Relaxed structures: Fm-3m ZrO2(110) on Fd-3m MgRh2O4(110)

3 cells of ZrO2(110) on 1 of MgRh2O4(110), with [1-1-2] along [1-10]; the film is strained by −3.1% and −3.1% in the plane and +2.7% along its normal. The learned potential PET-MAD placed the film on the substrate, for up to three pairs of terminations. DFT then relaxed up to 6 Å on each side of the interface, with the rest of the substrate held and the rest of the film rigid, and the same atoms of each slab alone.

The interface (16 Mg, 130 O, 32 Rh and 33 Zr atoms), relaxed in r2SCAN+rVV10:
211
Lattice="6.029 0 0 0 8.5263 0 0 0 57.6" pbc="T T F"
O 6.022 0.956 6.684
Rh 0.001 7.638 6.823
O 0.003 5.523 6.982
Mg 0.002 2.231 8.148
Rh 1.536 5.314 8.245
Rh 4.498 5.313 8.248
O 1.402 7.39 8.2
O 4.629 7.39 8.201
O 1.585 3.36 8.364
O 4.449 3.36 8.366
Mg 3.016 8.474 8.372
Rh 3.016 3.202 9.723
O 3.017 5.232 9.66
O 6.028 5.468 9.657
Rh 0.002 7.478 9.742
O 6.028 0.999 9.842
O 3.015 1.159 9.853
Rh 1.502 1.075 11.243
Rh 4.527 1.077 11.243
Mg 0 4.237 11.226
O 1.387 7.545 11.227
O 4.644 7.545 11.227
O 1.616 3.11 11.265
O 4.412 3.109 11.268
Mg 3.015 6.383 11.263
O 0 0.984 12.635
O 3.015 1.147 12.635
Rh 3.015 3.197 12.75
Rh 0 7.46 12.75
O 3.015 5.247 12.866
O 0 5.41 12.866
Mg 3.015 0 14.258
Mg 0 2.132 14.258
O 1.623 3.279 14.258
O 4.407 3.279 14.258
Rh 1.507 5.329 14.258
Rh 4.522 5.329 14.258
O 1.392 7.379 14.258
O 4.637 7.379 14.258
O 3.015 5.247 15.65
O 0 5.41 15.65
Rh 3.015 3.197 15.765
Rh 0 7.46 15.765
O 0 0.984 15.88
O 3.015 1.147 15.88
Rh 1.507 1.066 17.272
Rh 4.522 1.066 17.272
O 1.623 3.116 17.272
O 4.407 3.116 17.272
Mg 0 4.263 17.272
Mg 3.015 6.395 17.272
O 1.392 7.542 17.272
O 4.637 7.542 17.272
O 0 0.984 18.664
O 3.015 1.147 18.664
Rh 3.015 3.197 18.779
Rh 0 7.46 18.779
O 3.015 5.247 18.895
O 0 5.41 18.895
Mg 3.015 0 20.287
Mg 0 2.132 20.287
O 1.623 3.279 20.287
O 4.407 3.279 20.287
Rh 1.507 5.329 20.287
Rh 4.522 5.329 20.287
O 1.392 7.379 20.287
O 4.637 7.379 20.287
O 3.015 5.247 21.679
O 0 5.41 21.679
Rh 3.015 3.197 21.794
Rh 0 7.46 21.794
O 0 0.984 21.909
O 3.015 1.147 21.909
Rh 1.507 1.066 23.301
Rh 4.522 1.066 23.301
O 1.623 3.116 23.301
O 4.407 3.116 23.301
Mg 0 4.263 23.301
Mg 3.015 6.395 23.301
O 1.392 7.542 23.301
O 4.637 7.542 23.301
O 0 0.984 24.693
O 3.015 1.147 24.693
Rh 3.015 3.197 24.808
Rh 0 7.46 24.808
O 3.015 5.247 24.924
O 0 5.41 24.924
Mg 6.023 2.151 26.302
O 1.631 3.276 26.267
O 4.433 3.293 26.298
Rh 1.485 5.325 26.329
Rh 4.516 5.324 26.313
O 4.601 7.364 26.268
Mg 2.984 8.485 26.303
O 1.344 7.37 26.365
O 3.008 5.225 27.683
O 5.992 5.392 27.749
Rh 2.995 3.205 27.773
O 5.836 0.938 27.882
O 2.934 1.193 27.909
Rh 5.902 7.421 27.864
O 1.439 3.074 28.945
Rh 1.322 1.014 29.172
O 4.41 7.59 29.172
Rh 4.397 1.065 29.302
Mg 2.8 6.412 29.295
O 1.226 7.601 29.295
O 4.215 3.231 29.494
Mg 6.015 4.261 29.505
O 2.82 1.202 30.6
O 1.775 5.247 30.593
Rh 2.371 3.242 30.67
O 0.506 3.119 31.263
Zr 1.289 6.245 32.358
O 3.332 6.961 32.365
O 1.12 8.261 32.409
O 5.418 5.323 32.482
Zr 3.112 0.449 32.555
O 5.025 1.165 32.582
O 3.063 2.934 32.551
Zr 5.131 3.245 32.597
O 2.164 5.298 33.966
Zr 4.271 6.135 34.109
Zr 0.144 0.452 34.183
O 0.292 2.701 34.202
O 2.238 1.13 34.319
O 0.257 6.863 34.326
O 4.201 8.214 34.392
Zr 2.295 3.268 34.482
O 4.274 4.025 34.47
O 5.269 1.206 36.111
O 3.187 6.753 36.097
Zr 3.238 0.376 36.171
O 3.205 2.561 36.211
Zr 5.26 3.332 36.212
O 1.254 4.037 36.176
O 5.231 5.476 36.214
Zr 1.162 6.203 36.188
O 1.2 8.307 36.2
Zr 0.22 0.454 38.02
O 2.246 1.154 38.02
O 0.204 2.597 38.02
Zr 2.23 3.296 38.02
O 4.255 3.996 38.02
O 2.214 5.439 38.02
Zr 4.239 6.138 38.02
O 0.236 6.838 38.02
O 4.223 8.281 38.02
Zr 3.235 0.454 39.865
O 5.26 1.154 39.865
O 3.218 2.597 39.865
Zr 5.244 3.296 39.865
O 1.241 3.996 39.865
O 5.228 5.439 39.865
Zr 1.225 6.138 39.865
O 3.251 6.838 39.865
O 1.209 8.281 39.865
Zr 0.22 0.454 41.71
O 2.246 1.154 41.71
O 0.204 2.597 41.71
Zr 2.23 3.296 41.71
O 4.255 3.996 41.71
O 2.214 5.439 41.71
Zr 4.239 6.138 41.71
O 0.236 6.838 41.71
O 4.223 8.281 41.71
Zr 3.235 0.454 43.555
O 5.26 1.154 43.555
O 3.218 2.597 43.555
Zr 5.244 3.296 43.555
O 1.241 3.996 43.555
O 5.228 5.439 43.555
Zr 1.225 6.138 43.555
O 3.251 6.838 43.555
O 1.209 8.281 43.555
Zr 0.22 0.454 45.4
O 2.246 1.154 45.4
O 0.204 2.597 45.4
Zr 2.23 3.296 45.4
O 4.255 3.996 45.4
O 2.214 5.439 45.4
Zr 4.239 6.138 45.4
O 0.236 6.838 45.4
O 4.223 8.281 45.4
Zr 3.236 0.453 47.169
O 5.267 1.15 47.237
O 3.229 2.591 47.235
Zr 5.246 3.295 47.169
O 1.248 3.992 47.237
O 5.239 5.433 47.235
Zr 1.226 6.137 47.169
O 3.257 6.834 47.237
O 1.219 8.275 47.235
O 2.233 1.163 49.074
O 0.201 2.601 49.07
O 4.243 4.005 49.074
O 2.21 5.443 49.07
O 0.224 6.848 49.074
O 4.22 8.285 49.07
Zr 0.216 0.457 49.242
Zr 2.226 3.299 49.242
Zr 4.235 6.141 49.242
Zr 3.23 0.455 50.706
Zr 5.24 3.297 50.706
Zr 1.221 6.14 50.706
O 5.233 1.171 50.965
O 3.25 2.575 50.972
O 1.213 4.013 50.965
O 5.26 5.417 50.972
O 3.223 6.855 50.965
O 1.24 8.259 50.972

The strained slab of Fm-3m ZrO2(110) alone (66 O and 33 Zr atoms), relaxed in r2SCAN+rVV10:
99
Lattice="6.029 0 0 0 8.5263 0 0 0 32" pbc="T T F"
O 5.218 1.162 6.734
O 3.23 2.567 6.734
O 1.198 4.004 6.734
O 5.24 5.409 6.734
O 3.208 6.846 6.734
O 1.22 8.252 6.734
Zr 3.219 0.444 6.982
Zr 5.228 3.286 6.982
Zr 1.209 6.128 6.982
Zr 0.204 0.444 8.454
Zr 2.214 3.286 8.454
Zr 4.223 6.128 8.454
O 2.225 1.146 8.621
O 0.192 2.583 8.622
O 4.235 3.988 8.621
O 2.202 5.426 8.622
O 0.215 6.83 8.621
O 4.212 8.268 8.622
Zr 3.218 0.444 10.524
O 5.245 1.143 10.463
O 3.2 2.589 10.463
Zr 5.228 3.286 10.524
O 1.226 3.985 10.463
O 5.21 5.431 10.463
Zr 1.208 6.128 10.524
O 3.235 6.827 10.463
O 1.19 8.273 10.463
Zr 0.203 0.444 12.309
O 2.229 1.144 12.309
O 0.187 2.587 12.309
Zr 2.213 3.286 12.309
O 4.239 3.986 12.309
O 2.197 5.429 12.309
Zr 4.223 6.128 12.309
O 0.22 6.828 12.309
O 4.207 8.271 12.309
Zr 3.218 0.444 14.154
O 5.244 1.144 14.154
O 3.202 2.587 14.154
Zr 5.228 3.286 14.154
O 1.224 3.986 14.154
O 5.212 5.429 14.154
Zr 1.208 6.128 14.154
O 3.234 6.828 14.154
O 1.192 8.271 14.154
Zr 0.203 0.444 15.999
O 2.229 1.144 15.999
O 0.187 2.587 15.999
Zr 2.213 3.286 15.999
O 4.239 3.986 15.999
O 2.197 5.429 15.999
Zr 4.223 6.128 15.999
O 0.22 6.828 15.999
O 4.207 8.271 15.999
Zr 3.218 0.444 17.844
O 5.244 1.144 17.844
O 3.202 2.587 17.844
Zr 5.228 3.286 17.844
O 1.224 3.986 17.844
O 5.212 5.429 17.844
Zr 1.208 6.128 17.844
O 3.234 6.828 17.844
O 1.192 8.271 17.844
Zr 0.203 0.444 19.689
O 2.229 1.144 19.689
O 0.187 2.587 19.689
Zr 2.213 3.286 19.689
O 4.239 3.986 19.689
O 2.197 5.429 19.689
Zr 4.223 6.128 19.689
O 0.22 6.828 19.689
O 4.207 8.271 19.689
Zr 3.219 0.443 21.459
O 5.251 1.14 21.526
O 3.212 2.581 21.524
Zr 5.229 3.285 21.459
O 1.231 3.982 21.526
O 5.222 5.423 21.524
Zr 1.21 6.127 21.459
O 3.241 6.824 21.526
O 1.203 8.265 21.524
O 2.217 1.153 23.363
O 0.184 2.591 23.359
O 4.226 3.995 23.363
O 2.194 5.433 23.359
O 0.207 6.838 23.363
O 4.204 8.275 23.359
Zr 0.199 0.447 23.531
Zr 2.209 3.289 23.531
Zr 4.219 6.131 23.531
Zr 3.214 0.445 24.995
Zr 5.223 3.288 24.995
Zr 1.204 6.13 24.995
O 5.216 1.161 25.254
O 3.233 2.565 25.261
O 1.197 4.003 25.254
O 5.243 5.407 25.261
O 3.206 6.845 25.254
O 1.224 8.249 25.261

The interface (16 Mg, 130 O, 32 Rh and 33 Zr atoms), relaxed in r2SCAN+rVV10:
211
Lattice="6.029 0 0 0 8.5263 0 0 0 57.6" pbc="T T F"
Rh 0.003 7.393 6.712
O 0.002 5.469 6.918
O 3.014 5.516 7.03
Rh 1.536 5.332 8.225
Rh 4.494 5.333 8.225
O 1.345 7.441 8.236
O 4.685 7.441 8.234
O 1.628 3.357 8.378
O 4.403 3.358 8.377
Mg 3.015 8.341 8.539
Mg 0.001 2.532 8.795
O 3.015 5.268 9.68
O 0.004 5.391 9.676
Rh 3.015 3.227 9.791
Rh 0.001 7.447 9.779
O 6.028 0.964 9.931
O 3.015 1.161 9.922
Rh 1.507 1.061 11.322
Rh 4.521 1.063 11.322
O 1.595 3.109 11.315
O 4.434 3.109 11.318
Mg 0.001 4.308 11.333
Mg 3.013 6.361 11.325
O 1.388 7.527 11.291
O 4.642 7.527 11.29
O 0 0.984 12.706
O 3.015 1.147 12.706
Rh 3.015 3.197 12.821
Rh 0 7.46 12.821
O 3.015 5.247 12.936
O 0 5.41 12.936
Mg 3.015 0 14.328
Mg 0 2.132 14.328
O 1.623 3.279 14.328
O 4.407 3.279 14.328
Rh 1.507 5.329 14.328
Rh 4.522 5.329 14.328
O 1.392 7.379 14.328
O 4.637 7.379 14.328
O 3.015 5.247 15.72
O 0 5.41 15.72
Rh 3.015 3.197 15.835
Rh 0 7.46 15.835
O 0 0.984 15.951
O 3.015 1.147 15.951
Rh 1.507 1.066 17.343
Rh 4.522 1.066 17.343
O 1.623 3.116 17.343
O 4.407 3.116 17.343
Mg 0 4.263 17.343
Mg 3.015 6.395 17.343
O 1.392 7.542 17.343
O 4.637 7.542 17.343
O 0 0.984 18.735
O 3.015 1.147 18.735
Rh 3.015 3.197 18.85
Rh 0 7.46 18.85
O 3.015 5.247 18.965
O 0 5.41 18.965
Mg 3.015 0 20.357
Mg 0 2.132 20.357
O 1.623 3.279 20.357
O 4.407 3.279 20.357
Rh 1.507 5.329 20.357
Rh 4.522 5.329 20.357
O 1.392 7.379 20.357
O 4.637 7.379 20.357
O 3.015 5.247 21.749
O 0 5.41 21.749
Rh 3.015 3.197 21.864
Rh 0 7.46 21.864
O 0 0.984 21.98
O 3.015 1.147 21.98
Rh 1.507 1.066 23.372
Rh 4.522 1.066 23.372
O 1.623 3.116 23.372
O 4.407 3.116 23.372
Mg 0 4.263 23.372
Mg 3.015 6.395 23.372
O 1.392 7.542 23.372
O 4.637 7.542 23.372
O 0 0.984 24.764
O 3.015 1.147 24.764
Rh 3.015 3.197 24.879
Rh 0 7.46 24.879
O 3.015 5.247 24.994
O 0 5.41 24.994
Mg 0.002 2.168 26.372
O 1.638 3.288 26.371
O 4.417 3.305 26.371
Rh 1.507 5.336 26.397
Rh 4.513 5.34 26.383
O 1.356 7.373 26.399
O 4.625 7.38 26.354
Mg 2.994 8.491 26.392
O 3.029 5.241 27.787
O 6.005 5.453 27.755
Rh 3.026 3.202 27.886
Rh 5.964 7.469 27.918
O 5.938 0.985 27.953
O 2.942 1.145 27.966
O 1.472 2.992 29.115
O 1.375 7.609 29.214
O 4.473 7.65 29.183
Rh 1.403 1.009 29.321
O 4.466 3.172 29.347
Mg 0.059 4.324 29.337
Rh 4.459 1.122 29.357
Mg 2.923 6.352 29.553
O 1.56 5.082 30.486
O 5.973 1.321 30.578
O 2.914 1.108 30.708
Rh 2.279 3.175 30.905
O 3.506 6.486 31.68
Zr 5.669 2.646 32.308
Zr 3.423 8.348 32.33
O 3.547 2.848 32.429
Zr 1.665 5.669 32.425
O 1.393 7.726 32.38
O 5.781 4.741 32.514
O 5.144 0.751 32.873
O 0.885 2.11 33.848
O 2.749 4.843 34.062
Zr 0.52 8.426 34.113
O 2.694 0.525 34.223
O 4.522 7.405 34.185
Zr 2.812 2.67 34.333
Zr 4.837 5.388 34.288
O 0.734 6.268 34.343
O 4.841 3.26 34.429
O 5.71 0.574 35.972
Zr 3.664 8.291 36.041
O 1.698 3.391 36.066
O 5.701 4.832 36.147
Zr 1.708 5.56 36.119
O 1.671 7.687 36.145
O 3.65 1.935 36.168
Zr 5.707 2.679 36.194
O 3.695 6.154 36.158
O 2.73 0.507 37.968
O 0.689 1.95 37.968
Zr 2.714 2.649 37.968
O 4.74 3.349 37.968
O 2.698 4.792 37.968
Zr 4.724 5.491 37.968
O 0.721 6.191 37.968
O 4.708 7.634 37.968
Zr 0.705 8.333 37.968
O 5.745 0.507 39.813
O 3.703 1.95 39.813
Zr 5.729 2.649 39.813
O 1.726 3.349 39.813
O 5.713 4.792 39.813
Zr 1.71 5.491 39.813
O 3.735 6.191 39.813
O 1.693 7.634 39.813
Zr 3.719 8.333 39.813
O 2.73 0.507 41.658
O 0.689 1.95 41.658
Zr 2.714 2.649 41.658
O 4.74 3.349 41.658
O 2.698 4.792 41.658
Zr 4.724 5.491 41.658
O 0.721 6.191 41.658
O 4.708 7.634 41.658
Zr 0.705 8.333 41.658
O 5.745 0.507 43.503
O 3.703 1.95 43.503
Zr 5.729 2.649 43.503
O 1.726 3.349 43.503
O 5.713 4.792 43.503
Zr 1.71 5.491 43.503
O 3.735 6.191 43.503
O 1.693 7.634 43.503
Zr 3.719 8.333 43.503
O 2.73 0.507 45.348
O 0.689 1.95 45.348
Zr 2.714 2.649 45.348
O 4.74 3.349 45.348
O 2.698 4.792 45.348
Zr 4.724 5.491 45.348
O 0.721 6.191 45.348
O 4.708 7.634 45.348
Zr 0.705 8.333 45.348
Zr 5.73 2.648 47.117
Zr 1.711 5.49 47.117
Zr 3.721 8.332 47.117
O 5.752 0.503 47.185
O 3.714 1.944 47.183
O 1.732 3.345 47.185
O 5.723 4.786 47.183
O 3.742 6.187 47.185
O 1.704 7.628 47.183
O 2.718 0.516 49.022
O 0.685 1.954 49.017
O 4.728 3.358 49.022
O 2.695 4.796 49.017
O 0.708 6.2 49.022
O 4.705 7.638 49.017
Zr 2.71 2.652 49.19
Zr 4.72 5.494 49.19
Zr 0.701 8.336 49.19
Zr 5.725 2.65 50.654
Zr 1.705 5.493 50.654
Zr 3.715 8.335 50.654
O 5.717 0.524 50.913
O 3.735 1.928 50.92
O 1.698 3.366 50.913
O 5.744 4.77 50.92
O 3.708 6.208 50.913
O 1.725 7.612 50.92

The interface (16 Mg, 130 O, 32 Rh and 33 Zr atoms), relaxed in r2SCAN+rVV10:
211
Lattice="6.029 0 0 0 8.5263 0 0 0 57.6" pbc="T T F"
O 1.405 7.578 6.816
O 4.629 7.42 6.876
Rh 1.768 1.017 7.123
Mg 2.994 6.563 7.095
O 0.165 0.943 8.151
Rh 5.981 7.467 8.164
O 3.167 1.15 8.334
Rh 3 3.043 8.302
O 3.002 5.127 8.387
O 6.022 5.461 8.445
Mg 0.037 2.117 9.708
O 1.386 7.354 9.744
O 4.633 7.352 9.743
O 1.674 3.272 9.755
Rh 1.499 5.314 9.759
Rh 4.535 5.308 9.761
O 4.504 3.297 9.857
Mg 3.024 8.451 9.86
O 3.018 5.229 11.182
O 0 5.427 11.161
Rh 0 7.463 11.247
Rh 3.033 3.196 11.268
O 0.002 0.99 11.377
O 3.018 1.144 11.404
Rh 1.507 1.066 12.77
Rh 4.522 1.066 12.77
O 1.623 3.116 12.77
O 4.407 3.116 12.77
Mg 0 4.263 12.77
Mg 3.015 6.395 12.77
O 1.392 7.542 12.77
O 4.637 7.542 12.77
O 0 0.984 14.162
O 3.015 1.147 14.162
Rh 3.015 3.197 14.277
Rh 0 7.46 14.277
O 3.015 5.247 14.393
O 0 5.41 14.393
Mg 3.015 0 15.785
Mg 0 2.132 15.785
O 1.623 3.279 15.785
O 4.407 3.279 15.785
Rh 1.507 5.329 15.785
Rh 4.522 5.329 15.785
O 1.392 7.379 15.785
O 4.637 7.379 15.785
O 3.015 5.247 17.177
O 0 5.41 17.177
Rh 3.015 3.197 17.292
Rh 0 7.46 17.292
O 0 0.984 17.407
O 3.015 1.147 17.407
Rh 1.507 1.066 18.799
Rh 4.522 1.066 18.799
O 1.623 3.116 18.799
O 4.407 3.116 18.799
Mg 0 4.263 18.799
Mg 3.015 6.395 18.799
O 1.392 7.542 18.799
O 4.637 7.542 18.799
O 0 0.984 20.191
O 3.015 1.147 20.191
Rh 3.015 3.197 20.306
Rh 0 7.46 20.306
O 3.015 5.247 20.422
O 0 5.41 20.422
Mg 3.015 0 21.814
Mg 0 2.132 21.814
O 1.623 3.279 21.814
O 4.407 3.279 21.814
Rh 1.507 5.329 21.814
Rh 4.522 5.329 21.814
O 1.392 7.379 21.814
O 4.637 7.379 21.814
O 3.015 5.247 23.206
O 0 5.41 23.206
Rh 3.015 3.197 23.321
Rh 0 7.46 23.321
O 0 0.984 23.436
O 3.015 1.147 23.436
Rh 1.507 1.066 24.828
Rh 4.522 1.066 24.828
O 1.623 3.116 24.828
O 4.407 3.116 24.828
Mg 0 4.263 24.828
Mg 3.015 6.395 24.828
O 1.392 7.542 24.828
O 4.637 7.542 24.828
O 6.028 0.983 26.238
O 3.016 1.149 26.191
Rh 3.005 3.197 26.309
O 2.971 5.247 26.447
O 0.01 5.445 26.422
Rh 0.017 7.472 26.37
O 1.539 3.28 27.736
O 4.45 3.309 27.759
Rh 4.538 5.349 27.811
O 1.395 7.358 27.84
Mg 3.016 8.422 27.768
Rh 1.467 5.35 27.863
O 4.697 7.393 27.887
Mg 6.003 2.015 27.955
O 3.042 5.162 29.045
O 3.096 1.258 29.141
Rh 2.961 3.173 29.195
O 5.939 5.412 29.274
O 5.86 0.904 29.742
Rh 5.757 7.464 29.679
O 1.711 3.545 30.538
Rh 4.177 0.901 30.706
O 4.207 3.012 30.742
Mg 5.892 4.021 30.775
O 0.548 7.455 31.62
O 2.729 1.464 32.197
Zr 2.835 3.821 32.243
O 4.895 4.727 32.337
Zr 0.814 0.901 32.426
O 2.707 5.943 32.387
Zr 4.734 6.736 32.42
O 4.819 0.374 32.528
O 0.649 2.976 32.475
O 3.783 3.058 34.037
O 1.694 0.119 34.119
Zr 5.808 3.788 34.145
O 5.893 6.09 34.136
Zr 3.756 0.981 34.198
O 1.806 4.421 34.236
Zr 1.886 6.517 34.231
O 3.84 7.345 34.238
O 5.823 1.648 34.351
O 2.752 1.665 36.003
O 4.777 4.517 35.99
O 4.724 0.254 36.085
Zr 0.733 0.951 36.082
O 0.734 3.135 36.11
Zr 2.759 3.785 36.066
O 2.754 5.942 36.055
Zr 4.845 6.646 36.069
O 0.787 7.353 36.122
O 1.777 0.238 37.913
Zr 3.803 0.937 37.912
O 5.829 1.637 37.913
O 3.787 3.08 37.913
Zr 5.813 3.779 37.912
O 1.809 4.479 37.913
O 5.796 5.923 37.913
Zr 1.793 6.622 37.912
O 3.819 7.321 37.913
O 4.792 0.238 39.758
Zr 0.788 0.937 39.757
O 2.814 1.637 39.758
O 0.772 3.08 39.758
Zr 2.798 3.779 39.757
O 4.824 4.479 39.758
O 2.782 5.923 39.758
Zr 4.808 6.622 39.757
O 0.804 7.321 39.758
O 1.777 0.238 41.603
Zr 3.803 0.937 41.602
O 5.829 1.637 41.603
O 3.787 3.08 41.603
Zr 5.813 3.779 41.602
O 1.809 4.479 41.603
O 5.796 5.923 41.603
Zr 1.793 6.622 41.602
O 3.819 7.321 41.603
O 4.792 0.238 43.448
Zr 0.788 0.937 43.447
O 2.814 1.637 43.448
O 0.772 3.08 43.448
Zr 2.798 3.779 43.447
O 4.824 4.479 43.448
O 2.782 5.923 43.448
Zr 4.808 6.622 43.447
O 0.804 7.321 43.448
O 1.777 0.238 45.293
Zr 3.803 0.937 45.292
O 5.829 1.637 45.293
O 3.787 3.08 45.293
Zr 5.813 3.779 45.292
O 1.809 4.479 45.293
O 5.796 5.923 45.293
Zr 1.793 6.622 45.292
O 3.819 7.321 45.293
O 4.802 0.232 47.128
Zr 0.79 0.936 47.062
O 2.821 1.633 47.13
O 0.783 3.074 47.128
Zr 2.8 3.778 47.062
O 4.831 4.475 47.13
O 2.792 5.916 47.128
Zr 4.809 6.62 47.062
O 0.811 7.317 47.13
O 1.774 0.242 48.962
O 5.816 1.647 48.967
O 3.784 3.084 48.962
O 1.797 4.489 48.967
O 5.793 5.926 48.962
O 3.807 7.331 48.967
Zr 3.799 0.94 49.135
Zr 5.809 3.783 49.135
Zr 1.789 6.625 49.135
Zr 0.784 0.939 50.599
Zr 2.794 3.781 50.599
Zr 4.804 6.623 50.599
O 4.823 0.216 50.865
O 2.787 1.654 50.858
O 0.804 3.058 50.865
O 4.796 4.496 50.858
O 2.813 5.9 50.865
O 0.777 7.338 50.858
